Relaxed point defects in ScYK2Se4 (P2/m)

Each is one defect in a periodic cell, named by the atoms that it adds and removes. Nearby atoms may have rearranged, and its site needn't be the most stable one. Unless it was free, the lattice is the bulk crystal's, which may come from another functional.

Sc in place of one Se atom (K12Sc7Se23Y6, charge +1), loosely relaxed in r2SCAN:
48
Lattice="7.1027 -8.2003 0.0008 2.3662 8.2003 -7.5869 4.7365 8.2003 7.5877" pbc="T T T"
Se 7.367 4.022 -6.068
Se 3.646 5.745 -5.842
K 4.782 0.087 -3.847
K 8.325 6.143 -3.75
K 4.729 8.135 -3.781
K 8.302 -2.085 -3.724
K 8.343 2.031 -3.684
K 4.853 3.983 -3.644
Se 5.865 14.008 -1.698
Se 9.44 8.214 -1.55
Se 5.89 -1.763 -1.534
Se 9.425 -0.009 -1.502
Se 9.394 4.094 -1.517
Se 6 6.142 -1.478
Se 5.974 10.16 -1.517
Se 5.992 2.088 -1.421
Se 2.274 4.036 -1.375
Se 2.05 0.127 -1.175
Sc 7.106 -3.58 -0.089
Y 10.646 6.132 -0.054
Y 10.659 10.318 -0.096
Y 10.67 2.056 0.035
Sc 7.144 4.154 0.049
Sc 7.117 8.193 -0.018
Sc 7.084 12.079 -0.004
Y 3.591 -2.036 0.125
Sc 7.16 0.123 0.082
Y 3.61 6.189 0.072
Sc 7.119 15.371 0.063
Y 3.665 2.109 0.191
Sc 7.26 -6.437 0.287
Se 12.203 8.304 1.37
Se 8.267 6.222 1.498
Se 8.288 10.174 1.497
Se 8.273 -1.866 1.577
Se 4.847 0.007 1.643
Se 8.261 2.126 1.553
Se 11.925 4.137 1.554
Se 4.88 4.175 1.633
Se 4.855 8.239 1.575
K 9.341 -4.27 3.611
K 9.383 4.291 3.708
K 9.548 0.075 3.85
K 5.95 2.102 3.845
K 5.962 6.258 3.835
K 5.965 10.295 3.804
Se 10.608 2.445 5.844
Se 7.021 4.202 6.077

Sc in place of one Se atom (K12Sc7Se23Y6, charge +3, atomic moments summing to 1.2 μB), loosely relaxed in r2SCAN:
48
Lattice="7.1027 -8.2003 0.0008 2.3662 8.2003 -7.5869 4.7365 8.2003 7.5877" pbc="T T T"
Se 7.425 4.022 -6.078
Se 3.589 5.757 -5.857
K 4.856 0.111 -3.93
K 8.281 -2.119 -3.709
K 8.323 2.033 -3.653
K 8.317 6.16 -3.724
K 4.725 8.102 -3.748
K 4.811 3.986 -3.64
Se 5.893 13.975 -1.692
Se 5.818 -1.684 -1.563
Se 9.407 -0.028 -1.499
Se 9.399 4.079 -1.523
Se 5.977 6.116 -1.473
Se 9.47 8.203 -1.534
Se 5.972 10.128 -1.537
Se 6.007 2.098 -1.437
Se 2.18 3.961 -1.238
Se 2.005 0.162 -1.079
Sc 7.008 -3.434 -0.165
Y 10.628 6.088 -0.073
Y 10.659 10.316 -0.127
Y 10.67 2.035 0.037
Sc 7.114 8.15 -0.026
Sc 7.079 11.974 -0.02
Sc 7.105 15.329 0.022
Sc 7.182 0.173 0.097
Sc 7.157 4.167 0.054
Y 3.6 6.189 0.099
Y 3.561 -2.035 0.154
Y 3.777 2.102 0.179
Sc 7.283 -6.343 0.257
Se 12.339 8.359 1.345
Se 11.946 4.125 1.534
Se 8.278 6.223 1.489
Se 8.296 10.167 1.482
Se 8.224 -1.873 1.558
Se 8.258 2.127 1.553
Se 4.864 8.225 1.573
Se 4.828 0.01 1.663
Se 4.878 4.164 1.653
K 9.343 -4.257 3.627
K 9.375 4.294 3.686
K 9.556 0.071 3.843
K 5.996 6.258 3.831
K 5.976 10.277 3.793
K 5.983 2.091 3.862
Se 10.622 2.501 5.842
Se 7.023 4.211 6.102

Sc in place of one Se atom (K12Sc7Se23Y6, charge +5), loosely relaxed in r2SCAN:
48
Lattice="7.1027 -8.2003 0.0008 2.3662 8.2003 -7.5869 4.7365 8.2003 7.5877" pbc="T T T"
Se 7.686 0.252 -6.317
Se 7.63 3.902 -6.175
Se 3.646 5.687 -5.773
K 8.279 -2.168 -3.661
K 4.97 3.922 -3.698
K 8.29 6.127 -3.713
K 4.751 8.024 -3.685
K 8.358 1.958 -3.629
Se 5.924 13.96 -1.683
Se 5.747 -1.585 -1.591
Se 9.4 4.047 -1.555
Se 9.446 8.173 -1.572
Se 5.964 10.109 -1.578
Se 9.405 -0.073 -1.468
Se 6.059 2.095 -1.467
Se 5.942 6.074 -1.465
Se 1.844 0.221 -0.864
Se 1.943 3.801 -0.902
Y 10.562 10.285 -0.2
Sc 7.002 -3.082 -0.074
Y 10.605 6.057 -0.133
Sc 7.104 8.135 -0.055
Sc 7.056 11.915 -0.05
Sc 7.046 -6.205 -0.033
Y 10.7 2.04 0.033
Sc 7.238 0.273 0.129
Y 3.92 2.054 0.146
Sc 7.182 4.184 0.053
Sc 7.07 15.171 0.147
Y 3.542 -2.037 0.171
Y 3.635 6.213 0.168
Se 8.274 6.237 1.446
Se 11.97 4.171 1.513
Se 8.295 10.152 1.468
Se 8.293 2.174 1.563
Se 4.887 8.237 1.581
Se 8.254 -1.75 1.653
Se 4.826 -0.007 1.685
Se 4.873 4.131 1.655
K 9.356 4.395 3.644
K 9.639 8.299 3.553
K 9.386 -4.214 3.677
K 6.008 6.279 3.831
K 5.987 10.302 3.771
K 9.578 0.026 3.854
K 6.016 2.094 3.859
Se 10.46 2.436 5.636
Se 7.015 4.255 6.115

Sc in place of one Se atom (K12Sc7Se23Y6, charge -1), loosely relaxed in r2SCAN:
48
Lattice="7.1027 -8.2003 0.0008 2.3662 8.2003 -7.5869 4.7365 8.2003 7.5877" pbc="T T T"
Sc 9.434 0.008 -7.557
Se 3.464 6.203 -6.075
Se 7.17 4.195 -6.012
K 4.889 8.226 -3.871
K 8.299 -2.06 -3.819
K 8.311 2.054 -3.825
K 11.772 4.081 -3.755
K 4.652 4.198 -3.832
K 8.228 5.885 -3.497
Se 5.907 -2.14 -1.659
Se 9.639 -0.009 -1.694
Se 5.902 2.191 -1.678
Se 2.247 0.017 -1.531
Se 2.3 4.099 -1.504
Se 13.039 6.129 -1.485
Se 5.927 6.172 -1.468
Se 9.36 8.201 -1.512
Se 9.407 4.024 -1.419
Se 5.936 10.258 -1.437
Sc 7.181 0.03 -0.686
Sc 7.051 -4.13 -0.033
Y 3.551 -1.945 0.014
Y 3.534 1.997 -0.001
Sc 7.014 4.106 0.007
Y 3.532 6.138 0.036
Y 10.62 10.28 0.045
Y 10.655 2.002 0.069
Y 10.615 6.142 0.055
Sc 7.077 8.204 0.068
Sc 7.072 12.32 0.066
Se 8.193 -6.127 1.496
Se 8.075 -1.954 1.468
Se 8.037 1.88 1.459
Se 8.158 6.115 1.543
Se 4.762 4.032 1.598
Se 11.857 4.085 1.614
Se 4.758 8.164 1.639
Se 11.873 8.217 1.574
Se 8.184 10.266 1.551
Sc 6.23 -0.055 1.827
K 9.383 4.028 3.769
K 5.89 6.151 3.847
K 9.396 8.199 3.761
K 5.894 10.267 3.836
K 9.484 -0.024 3.894
K 5.848 2.281 4.065
Se 10.66 2.052 6.071
Se 7.055 4.175 6.134

Sc in place of one Se atom (K12Sc7Se23Y6, charge +2, atomic moments summing to 0.5 μB), loosely relaxed in r2SCAN:
48
Lattice="7.1027 -8.2003 0.0008 2.3662 8.2003 -7.5869 4.7365 8.2003 7.5877" pbc="T T T"
Se 7.389 4.016 -6.068
Se 3.617 5.781 -5.848
K 4.788 0.098 -3.879
K 11.723 3.942 -3.949
K 4.749 8.112 -3.755
K 8.29 -2.095 -3.72
K 8.327 2.033 -3.67
K 4.837 3.984 -3.658
K 8.326 6.148 -3.742
Se 5.875 14.006 -1.691
Se 5.857 -1.725 -1.557
Se 9.422 -0.011 -1.505
Se 9.401 4.09 -1.517
Se 5.994 6.123 -1.478
Se 9.441 8.209 -1.537
Se 5.977 10.151 -1.525
Se 6.019 2.087 -1.441
Se 2.242 4.003 -1.317
Se 2.051 0.15 -1.128
Sc 7.049 -3.528 -0.143
Y 10.647 6.128 -0.052
Y 10.662 10.312 -0.104
Y 10.673 2.051 0.04
Sc 7.112 8.169 -0.017
Sc 7.08 12.04 -0.01
Sc 7.105 15.393 0.048
Y 3.585 -2.036 0.132
Sc 7.177 0.137 0.085
Sc 7.162 4.163 0.052
Y 3.606 6.185 0.077
Y 3.748 2.098 0.152
Sc 7.254 -6.39 0.286
Se 12.228 8.324 1.379
Se 8.257 2.117 1.549
Se 11.94 4.133 1.546
Se 8.264 6.218 1.495
Se 8.278 10.18 1.485
Se 8.249 -1.895 1.557
Se 4.874 4.161 1.638
Se 4.855 8.23 1.573
Se 4.846 0.017 1.651
K 9.384 4.287 3.703
K 9.541 0.056 3.846
K 5.971 6.261 3.838
K 5.962 10.284 3.806
K 5.977 2.102 3.857
Se 10.603 2.438 5.838
Se 7.017 4.209 6.098

Sc in place of one Se atom (K12Sc7Se23Y6, charge +4, atomic moments summing to 0.8 μB), relaxed in r2SCAN:
48
Lattice="7.1027 -8.2003 0.0008 2.3662 8.2003 -7.5869 4.7365 8.2003 7.5877" pbc="T T T"
Se 7.505 3.945 -6.122
Se 3.598 5.763 -5.817
K 4.895 0.111 -3.996
K 8.272 -2.148 -3.686
K 4.875 3.949 -3.688
K 8.301 6.135 -3.722
K 4.783 8.027 -3.675
K 8.361 2.004 -3.641
Se 5.917 14.01 -1.655
Se 5.773 -1.632 -1.583
Se 9.42 -0.063 -1.487
Se 6.093 2.099 -1.487
Se 9.42 4.071 -1.532
Se 5.963 6.077 -1.462
Se 9.439 8.183 -1.543
Se 5.971 10.136 -1.55
Se 2.071 3.842 -1.053
Se 1.976 0.217 -0.949
Y 10.59 10.306 -0.162
Sc 6.975 -3.3 -0.148
Y 10.623 6.088 -0.079
Y 10.69 2.033 0.043
Sc 7.103 8.149 -0.036
Sc 7.069 11.981 -0.016
Sc 7.113 -6.235 0.05
Sc 7.226 0.198 0.102
Y 3.939 2.067 0.09
Sc 7.196 4.176 0.054
Y 3.615 6.175 0.132
Sc 7.087 15.348 0.088
Y 3.548 -2.037 0.167
Se 12.334 8.416 1.341
Se 11.947 4.137 1.537
Se 8.264 6.232 1.473
Se 8.274 10.165 1.481
Se 8.227 -1.853 1.585
Se 8.275 2.135 1.551
Se 4.865 8.211 1.576
Se 4.83 0.015 1.675
Se 4.879 4.124 1.651
K 2.315 4.007 3.705
K 9.344 4.35 3.663
K 9.526 0.025 3.828
K 6.004 6.277 3.846
K 5.965 10.269 3.79
K 6.016 2.095 3.87
Se 10.479 2.422 5.684
Se 7.009 4.247 6.116

Sc in place of one K atom (K11Sc7Se24Y6, charge +2), loosely relaxed in r2SCAN:
48
Lattice="7.1027 -8.2003 0.0008 2.3662 8.2003 -7.5869 4.7365 8.2003 7.5877" pbc="T T T"
Sc 9.469 -0.004 -7.514
Se 3.468 6.135 -6.048
Se 7.277 3.959 -5.73
K 8.232 -2.162 -3.798
K 4.626 4.121 -3.816
K 8.354 6.293 -3.829
K 4.818 8.191 -3.832
Sc 8.199 2.128 -3.343
Se 9.306 0.162 -1.853
Se 6.095 2.039 -1.784
Se 9.328 3.968 -1.832
Se 6.007 6.161 -1.578
Se 6.025 10.271 -1.553
Se 2.281 -0.025 -1.466
Se 2.254 4.061 -1.516
Se 13.097 6.19 -1.466
Se 9.465 8.227 -1.498
Se 5.955 -2.118 -1.435
Y 10.697 2.052 -0.069
Sc 7.106 4.141 -0.068
Y 3.596 6.116 -0.084
Sc 7.118 8.224 -0.052
Sc 7.097 -0.035 -0.044
Sc 7.12 12.288 0.005
Sc 7.088 -4.116 0.074
Y 3.541 -2.059 0.085
Y 3.422 2.042 0.062
Y 10.733 6.254 0.072
Y 10.667 10.266 0.117
Se 8.279 -1.972 1.419
Se 8.217 2.062 1.355
Se 4.844 4.087 1.424
Se 8.226 6.091 1.41
Se 4.779 8.184 1.44
Se 4.861 0.065 1.476
Se 11.863 4.077 1.48
Se 8.174 10.224 1.517
Se 8.167 -6.148 1.663
Se 11.949 8.257 1.742
K 9.5 0.057 3.78
K 5.997 2.091 3.78
K 9.461 4.051 3.799
K 2.461 4.178 3.755
K 5.936 6.141 3.782
K 9.373 8.108 3.785
K 5.866 10.204 3.801
Se 7.08 4.102 6.123
Se 10.723 2.052 6.187

Sc in place of one K atom (K11Sc7Se24Y6, charge +1, atomic moments summing to 0.7 μB), relaxed in r2SCAN:
48
Lattice="7.1027 -8.2003 0.0008 2.3662 8.2003 -7.5869 4.7365 8.2003 7.5877" pbc="T T T"
Sc 9.481 0.013 -7.513
Se 3.47 6.139 -6.057
Se 7.246 4 -5.826
K 8.249 -2.131 -3.791
K 4.684 4.108 -3.789
K 8.332 6.25 -3.809
K 4.775 8.212 -3.821
Sc 8.265 2.097 -3.608
Se 9.333 0.104 -1.751
Se 9.347 3.985 -1.771
Se 6.073 2.032 -1.697
Se 5.963 -2.103 -1.461
Se 2.281 -0.021 -1.472
Se 2.259 4.071 -1.527
Se 6.002 6.166 -1.546
Se 13.094 6.189 -1.46
Se 9.446 8.219 -1.506
Se 6.023 10.266 -1.529
Sc 7.104 0.004 -0.084
Y 10.669 2.047 -0.067
Sc 7.097 4.107 -0.073
Y 3.54 6.174 -0.091
Y 3.538 2.045 0.001
Y 10.687 6.191 0.023
Sc 7.113 8.213 -0.027
Sc 7.116 12.297 0.007
Sc 7.111 -4.112 0.072
Y 3.567 -2.077 0.089
Y 10.66 10.255 0.086
Se 8.218 2.056 1.409
Se 4.829 4.113 1.45
Se 8.223 6.101 1.434
Se 8.247 -2.001 1.454
Se 4.851 0.034 1.511
Se 11.875 4.086 1.496
Se 4.79 8.196 1.477
Se 8.186 10.236 1.52
Se 8.148 -6.138 1.658
Se 11.954 8.287 1.741
K 9.491 0.039 3.78
K 5.971 2.08 3.775
K 9.461 4.06 3.797
K 2.445 4.166 3.763
K 5.927 6.144 3.788
K 9.392 8.121 3.803
K 5.876 10.218 3.805
Se 7.066 4.098 6.104
Se 10.725 2.047 6.163

One K vacancy (K23Sc12Se48Y12, charge -1), relaxed in r2SCAN:
95
Lattice="9.4688 -8.2003 -7.586 9.4688 8.2003 -7.586 2.3703 0 15.1746" pbc="T T T"
K 14.227 -4.079 -11.381
K 14.227 -0.002 -11.381
K 14.225 4.079 -11.382
Se 11.773 -4.085 -9.148
Se 15.478 -2.047 -9.094
Se 11.77 0 -9.127
Se 18.86 0.001 -9.058
Se 15.478 2.046 -9.094
Se 11.774 4.084 -9.149
Y 13.036 -2.053 -7.588
Sc 9.482 0 -7.578
Sc 16.591 -0.001 -7.573
Y 13.035 2.052 -7.588
Sc 9.481 4.119 -7.597
Se 10.574 -6.154 -6.149
Se 14.278 -4.107 -6.05
Se 10.597 -2.061 -6.082
Se 17.677 -2.063 -6.062
Se 10.596 2.062 -6.082
Se 17.677 2.064 -6.062
Se 10.575 6.154 -6.149
Se 14.278 0 -6.035
Se 14.278 4.106 -6.05
K 8.392 -6.218 -3.796
K 11.837 -4.251 -3.792
K 8.304 -2.069 -3.795
K 15.369 -2.072 -3.789
K 4.752 0.001 -3.789
K 11.837 0 -3.793
K 18.922 0 -3.793
K 8.305 2.073 -3.794
K 15.371 2.069 -3.788
K 11.837 4.252 -3.792
K 8.399 6.222 -3.796
Se 2.297 -0.001 -1.572
Se 9.396 -4.106 -1.533
Se 5.997 -2.063 -1.522
Se 13.078 -2.061 -1.502
Se 9.395 0 -1.549
Se 16.483 -0.001 -1.546
Se 5.996 2.063 -1.522
Se 13.077 2.062 -1.502
Se 9.396 4.107 -1.533
Y 10.661 -6.156 0.013
Sc 7.102 -4.1 0.001
Sc 14.193 -4.119 0.014
Y 10.639 -2.051 0.004
Y 17.751 -2.059 -0.01
Y 3.544 -2.044 -0.01
Sc 7.083 0.001 -0.011
Sc 14.192 0 -0.006
Y 3.545 2.042 -0.009
Y 10.638 2.053 0.004
Y 17.751 2.058 -0.01
Sc 7.103 4.1 0.001
Sc 14.194 4.118 0.014
Y 10.66 6.159 0.012
Se 8.196 -2.045 1.51
Se 15.315 -2.041 1.504
Se 4.814 -0.001 1.475
Se 11.904 0 1.544
Se 19.006 0 1.524
Se 8.196 2.048 1.51
Se 15.316 2.041 1.504
Se 11.9 -4.083 1.565
Se 11.901 4.086 1.564
K 13.023 -6.134 3.796
K 9.449 -4.078 3.798
K 5.814 -1.982 3.799
K 13.023 -2.038 3.796
K 9.447 0.002 3.797
K 5.808 1.979 3.799
K 13.022 2.038 3.795
K 9.447 4.079 3.797
K 13.022 6.134 3.795
Se 7.019 -4.081 6.045
Se 7.019 4.081 6.045
Se 10.707 -6.147 6.056
Se 10.728 -2.041 6.087
Se 7.038 0 6.068
Se 10.729 2.041 6.087
Se 10.707 6.146 6.055
Se 3.631 -2.046 6.152
Se 3.631 2.047 6.152
Sc 11.851 -4.118 7.577
Y 8.293 -2.058 7.602
Sc 4.729 0.001 7.606
Y 8.293 2.059 7.602
Se 9.557 -4.119 9.133
Se 5.868 -2.053 9.122
Se 9.561 0.001 9.138
Se 5.868 2.055 9.122
Se 9.557 4.119 9.133
Se 2.439 0.001 9.161
Sc 2.377 -0.001 15.158
